Relaxed structures from a DFT study of the etch step HBr(g) → Br (on 1 Ga) + H (on 1 As) (HBr splitting its H-Br bond, starting over Ga and As) on bare In0.5Ga0.5As(110)

They can include metastable forms and reference structures, such as a clean host or a free molecule. Learned potentials proposed many of the starting structures, and made any amorphous part.

A slab (30 As, 15 Ga and 15 In atoms), relaxed in r2SCAN+rVV10 with the first 24 atoms held:
60
Lattice="10.1604 0 0 -0.0606 14.3474 0 0 0 25" pbc="T T F"
As 9.29 2.441 6
As 2.495 7.223 6.001
As 5.863 12.005 6.002
As 2.868 0.101 6.187
As 6.235 4.884 6.186
As 9.6 9.665 6.185
In 0.324 0.246 6.726
In 3.692 5.027 6.726
In 7.057 9.808 6.729
Ga 7.025 2.679 6.833
Ga 0.23 7.46 6.834
Ga 3.598 12.243 6.835
As 5.894 1.146 8.337
In 0.028 3.471 8.277
As 9.26 5.927 8.338
In 3.393 8.253 8.278
As 2.467 10.711 8.339
In 6.761 13.036 8.279
Ga 3.418 1.101 8.382
Ga 6.785 5.884 8.382
Ga -0.008 10.668 8.379
As 2.648 3.445 8.492
As 6.013 8.226 8.495
As 9.381 13.01 8.493
As 5.928 4.768 10.438
As 9.296 9.551 10.435
As 2.5 14.333 10.437
In 6.847 2.31 10.484
As 9.471 2.273 10.534
Ga 3.442 4.69 10.485
In 0.054 7.092 10.485
As 2.679 7.055 10.535
Ga 6.811 9.473 10.485
As 6.045 11.838 10.534
In 3.419 11.875 10.486
Ga 0.015 14.254 10.485
As 2.536 3.523 12.479
As 5.907 8.307 12.48
As 9.271 13.086 12.478
As 6.072 1.02 12.631
Ga 0.07 3.457 12.59
As 9.439 5.802 12.632
Ga 3.441 8.243 12.589
As 2.648 10.587 12.634
Ga 6.806 13.023 12.589
In 3.446 1.067 12.692
In 6.813 5.849 12.693
In 0.021 10.63 12.693
Ga 7.128 2.605 14.136
Ga 0.339 7.384 14.137
Ga 3.707 12.17 14.14
In 0.304 0.26 14.243
In 3.674 5.043 14.241
In 7.039 9.824 14.247
As 9.472 2.605 14.783
As 2.683 7.389 14.783
As 6.051 12.171 14.785
As 6.143 4.658 14.97
As 9.511 9.436 14.968
As 2.714 14.221 14.968

A slab (30 As, 1 Br, 15 Ga, 1 H and 15 In atoms), relaxed in r2SCAN+rVV10 with the first 24 atoms held:
62
Lattice="10.1604 0 0 -0.0606 14.3474 0 0 0 25" pbc="T T F"
As 9.29 2.441 6
As 2.495 7.223 6.001
As 5.863 12.005 6.002
As 2.868 0.101 6.187
As 6.235 4.884 6.186
As 9.6 9.665 6.185
In 0.324 0.246 6.726
In 3.692 5.027 6.726
In 7.057 9.808 6.729
Ga 7.025 2.679 6.833
Ga 0.23 7.46 6.834
Ga 3.598 12.243 6.835
As 5.894 1.146 8.337
In 0.028 3.471 8.277
As 9.26 5.927 8.338
In 3.393 8.253 8.278
As 2.467 10.711 8.339
In 6.761 13.036 8.279
Ga 3.418 1.101 8.382
Ga 6.785 5.884 8.382
Ga -0.008 10.668 8.379
As 2.648 3.445 8.492
As 6.013 8.226 8.495
As 9.381 13.01 8.493
As 5.93 4.772 10.441
As 9.293 9.549 10.434
As 2.498 14.334 10.439
In 6.85 2.316 10.479
As 9.474 2.274 10.534
Ga 3.446 4.688 10.485
In 0.051 7.09 10.487
As 2.677 7.053 10.535
Ga 6.808 9.47 10.486
As 6.042 11.833 10.532
In 3.418 11.876 10.484
Ga 0.013 14.256 10.485
As 2.54 3.522 12.477
As 5.905 8.304 12.481
As 9.264 13.087 12.477
As 6.073 1.021 12.607
Ga 0.076 3.455 12.592
As 9.436 5.8 12.634
Ga 3.44 8.237 12.589
As 2.642 10.58 12.628
Ga 6.797 13.03 12.579
In 3.45 1.065 12.694
In 6.808 5.842 12.707
In 0.016 10.632 12.687
Ga 0.335 7.383 14.136
Ga 3.689 12.166 14.132
In 0.298 0.258 14.242
Ga 7.101 2.525 14.223
In 7.043 9.824 14.245
In 3.67 5.035 14.251
As 9.481 2.603 14.773
As 2.679 7.384 14.784
As 6.034 12.168 14.773
As 6.137 4.643 14.971
As 9.513 9.44 14.968
As 2.705 14.214 14.966
Br 6.371 1.019 16.622
H 6.52 2.269 17.304

A slab (30 As, 1 Br, 15 Ga, 1 H and 15 In atoms), relaxed in r2SCAN+rVV10 with the first 24 atoms held:
62
Lattice="10.1604 0 0 -0.0606 14.3474 0 0 0 25" pbc="T T F"
As 9.29 2.441 6
As 2.495 7.223 6.001
As 5.863 12.005 6.002
As 2.868 0.101 6.187
As 6.235 4.884 6.186
As 9.6 9.665 6.185
In 0.324 0.246 6.726
In 3.692 5.027 6.726
In 7.057 9.808 6.729
Ga 7.025 2.679 6.833
Ga 0.23 7.46 6.834
Ga 3.598 12.243 6.835
As 5.894 1.146 8.337
In 0.028 3.471 8.277
As 9.26 5.927 8.338
In 3.393 8.253 8.278
As 2.467 10.711 8.339
In 6.761 13.036 8.279
Ga 3.418 1.101 8.382
Ga 6.785 5.884 8.382
Ga -0.008 10.668 8.379
As 2.648 3.445 8.492
As 6.013 8.226 8.495
As 9.381 13.01 8.493
As 5.929 4.76 10.427
As 9.29 9.542 10.424
As 2.497 14.327 10.44
In 6.829 2.301 10.503
As 9.461 2.261 10.513
Ga 3.45 4.688 10.489
In 0.051 7.087 10.487
As 2.675 7.051 10.535
Ga 6.804 9.479 10.485
In 3.429 11.872 10.485
As 6.054 11.85 10.547
Ga 0.019 14.249 10.486
Ga 0.129 3.519 12.473
As 2.578 3.521 12.504
As 5.908 8.274 12.451
As 9.249 13.066 12.464
As 9.421 5.81 12.641
Ga 3.446 8.248 12.583
As 2.646 10.591 12.633
Ga 6.766 13.039 12.632
In 3.462 1.04 12.693
As 6.077 1.046 12.651
In 6.782 5.8 12.701
In 0.014 10.61 12.677
Ga 0.342 7.397 14.13
In 7.029 9.788 14.217
Ga 3.741 12.13 14.162
In 0.417 0.043 14.273
In 3.684 5.072 14.284
As 9.305 2.341 14.406
Ga 6.769 2.407 14.59
As 2.675 7.413 14.781
As 6.07 12.123 14.819
As 6.139 4.725 15.008
As 9.499 9.434 14.956
As 2.799 14.204 15.022
H 9.878 3.09 15.586
Br 6.378 1.196 16.56

A slab (30 As, 1 Br, 15 Ga, 1 H and 15 In atoms), relaxed in r2SCAN+rVV10 with the first 24 atoms held:
62
Lattice="10.1604 0 0 -0.0606 14.3474 0 0 0 25" pbc="T T F"
As 9.29 2.441 6
As 2.495 7.223 6.001
As 5.863 12.005 6.002
As 2.868 0.101 6.187
As 6.235 4.884 6.186
As 9.6 9.665 6.185
In 0.324 0.246 6.726
In 3.692 5.027 6.726
In 7.057 9.808 6.729
Ga 7.025 2.679 6.833
Ga 0.23 7.46 6.834
Ga 3.598 12.243 6.835
As 5.894 1.146 8.337
In 0.028 3.471 8.277
As 9.26 5.927 8.338
In 3.393 8.253 8.278
As 2.467 10.711 8.339
In 6.761 13.036 8.279
Ga 3.418 1.101 8.382
Ga 6.785 5.884 8.382
Ga -0.008 10.668 8.379
As 2.648 3.445 8.492
As 6.013 8.226 8.495
As 9.381 13.01 8.493
As 5.92 4.736 10.399
As 9.29 9.556 10.439
As 2.568 -0.001 10.456
In 6.853 2.279 10.501
As 9.47 2.262 10.522
Ga 3.438 4.69 10.482
In 0.044 7.096 10.488
As 2.67 7.052 10.535
Ga 6.803 9.488 10.477
As 6.043 11.844 10.536
In 3.418 11.883 10.485
Ga 0.018 14.245 10.5
As 2.522 3.489 12.452
As 5.889 8.314 12.464
As 9.26 13.108 12.505
Ga 0.046 3.409 12.593
As 9.454 5.787 12.64
In 6.842 5.888 12.565
Ga 3.426 8.257 12.574
As 2.636 10.594 12.635
Ga 6.784 13.03 12.601
In 3.49 1.038 12.735
As 6.111 1.031 12.65
In 0.008 10.653 12.693
Ga 0.29 7.419 14.134
In 3.432 5.092 14.245
In 7.017 9.834 14.227
Ga 3.713 12.16 14.155
In 0.332 0.25 14.291
Ga 7.156 2.164 14.577
As 5.948 4.408 14.569
As 9.543 2.614 14.804
As 2.636 7.461 14.804
As 6.048 12.158 14.802
As 9.48 9.457 14.968
As 2.736 14.204 15.004
H 6.452 5.207 15.747
Br 6.405 1.203 16.575

A slab (30 As, 1 Br, 15 Ga, 1 H and 15 In atoms), relaxed in r2SCAN+rVV10 with the first 24 atoms held:
62
Lattice="10.1604 0 0 -0.0606 14.3474 0 0 0 25" pbc="T T F"
As 9.29 2.441 6
As 2.495 7.223 6.001
As 5.863 12.005 6.002
As 2.868 0.101 6.187
As 6.235 4.884 6.186
As 9.6 9.665 6.185
In 0.324 0.246 6.726
In 3.692 5.027 6.726
In 7.057 9.808 6.729
Ga 7.025 2.679 6.833
Ga 0.23 7.46 6.834
Ga 3.598 12.243 6.835
As 5.894 1.146 8.337
In 0.028 3.471 8.277
As 9.26 5.927 8.338
In 3.393 8.253 8.278
As 2.467 10.711 8.339
In 6.761 13.036 8.279
Ga 3.418 1.101 8.382
Ga 6.785 5.884 8.382
Ga -0.008 10.668 8.379
As 2.648 3.445 8.492
As 6.013 8.226 8.495
As 9.381 13.01 8.493
As 5.934 4.75 10.422
As 9.286 9.536 10.426
As 2.559 0.001 10.453
In 6.854 2.296 10.497
As 9.477 2.278 10.535
Ga 3.454 4.67 10.499
As 2.681 7.044 10.534
In 0.053 7.074 10.494
Ga 6.81 9.47 10.479
As 6.031 11.828 10.516
In 3.405 11.897 10.473
Ga 0.013 14.265 10.495
As 5.894 8.236 12.431
As 2.542 3.52 12.494
Ga 6.829 13.138 12.455
As 9.285 13.108 12.516
Ga 0.069 3.437 12.619
As 9.423 5.787 12.63
Ga 3.426 8.208 12.608
As 2.6 10.558 12.588
In 3.49 1.07 12.704
As 6.106 1.088 12.668
In 6.786 5.746 12.721
In -0.024 10.627 12.674
Ga 0.359 7.329 14.14
Ga 3.448 12.188 14.132
In 7.137 9.545 14.247
In 0.277 0.321 14.305
In 3.704 4.995 14.29
As 5.877 11.87 14.395
Ga 7.057 2.393 14.583
As 9.505 2.662 14.807
As 2.69 7.359 14.795
As 6.155 4.662 15.018
As 9.579 9.416 14.998
As 2.699 14.257 15.017
H 6.299 12.726 15.564
Br 6.462 1.026 16.445
